Relaxed surfaces of Zr3C2Hg2 (R-3m)

Miller indices refer to the conventional cell with roughly a = 3.4 Å, c = 36.5 Å. A slab's termination, or an adsorbate's site, needn't be the most stable one. Unless it was free, the lattice is the bulk crystal's, which may come from another functional.

A (0001) slab with F added as an adsorbate (C8FHg8Zr12), relaxed in r2SCAN with the first 16 atoms held:
29
Lattice="6.7294 0 0 -3.3647 5.8278 0 0 0 24.9051" pbc="T T F"
Hg 0 0 6.301
Hg 3.365 0 6.301
Hg -1.682 2.914 6.301
Hg 1.682 2.914 6.301
Zr 0 1.943 8.647
Zr 3.365 1.943 8.647
Zr -1.682 4.856 8.647
Zr 1.682 4.856 8.647
C 1.682 0.971 9.778
C 5.047 0.971 9.778
C 0 3.885 9.778
C 3.365 3.885 9.778
Zr 0 0 11.203
Zr 3.365 0 11.203
Zr -1.682 2.914 11.203
Zr 1.682 2.914 11.203
C 0 1.942 12.619
C 3.364 1.942 12.618
C -1.683 4.857 12.619
C 1.682 4.856 12.657
Zr 1.682 0.971 13.715
Zr 5.047 0.982 13.767
Zr -0.009 3.88 13.768
Zr 3.374 3.88 13.767
Hg -1.683 2.914 16.097
Hg 1.682 2.925 16.095
Hg 0.009 5.822 16.095
Hg 3.354 5.822 16.095
F 1.686 0.974 17.556

A (0001) slab with F added as an adsorbate (C8FHg8Zr12), relaxed in r2SCAN with the first 16 atoms held:
29
Lattice="6.7294 0 0 -3.3647 5.8278 0 0 0 24.9051" pbc="T T F"
Hg 0 0 6.301
Hg 3.365 0 6.301
Hg -1.682 2.914 6.301
Hg 1.682 2.914 6.301
Zr 0 1.943 8.647
Zr 3.365 1.943 8.647
Zr -1.682 4.856 8.647
Zr 1.682 4.856 8.647
C 1.682 0.971 9.778
C 5.047 0.971 9.778
C 0 3.885 9.778
C 3.365 3.885 9.778
Zr 0 0 11.203
Zr 3.365 0 11.203
Zr -1.682 2.914 11.203
Zr 1.682 2.914 11.203
C 0 1.943 12.602
C 3.365 1.949 12.637
C -1.687 4.854 12.637
C 1.687 4.854 12.637
Zr 1.673 0.977 13.733
Zr 5.056 0.977 13.733
Zr 0 3.874 13.733
Zr 3.365 3.885 13.823
Hg 3.363 0.001 16.042
Hg -0.001 0.033 16.103
Hg -1.654 2.898 16.103
Hg 1.653 2.898 16.103
F -0.005 1.946 17.623

A (0001) slab with F added as an adsorbate (C8FHg8Zr12), relaxed in r2SCAN with the first 16 atoms held:
29
Lattice="6.7294 0 0 -3.3647 5.8278 0 0 0 24.9051" pbc="T T F"
Hg 0 0 6.301
Hg 3.365 0 6.301
Hg -1.682 2.914 6.301
Hg 1.682 2.914 6.301
Zr 0 1.943 8.647
Zr 3.365 1.943 8.647
Zr -1.682 4.856 8.647
Zr 1.682 4.856 8.647
C 1.682 0.971 9.778
C 5.047 0.971 9.778
C 0 3.885 9.778
C 3.365 3.885 9.778
Zr 0 0 11.203
Zr 3.365 0 11.203
Zr -1.682 2.914 11.203
Zr 1.682 2.914 11.203
C 0 1.943 12.628
C 3.365 1.943 12.625
C -1.682 4.857 12.628
C 1.682 4.857 12.628
Zr 1.677 0.968 13.752
Zr 5.053 0.968 13.752
Zr 0 3.885 13.766
Zr 3.365 3.892 13.752
Hg 0 0 16.088
Hg -1.65 2.933 16.086
Hg 1.65 2.933 16.086
Hg 0 5.79 16.086
F 0 0 18.163
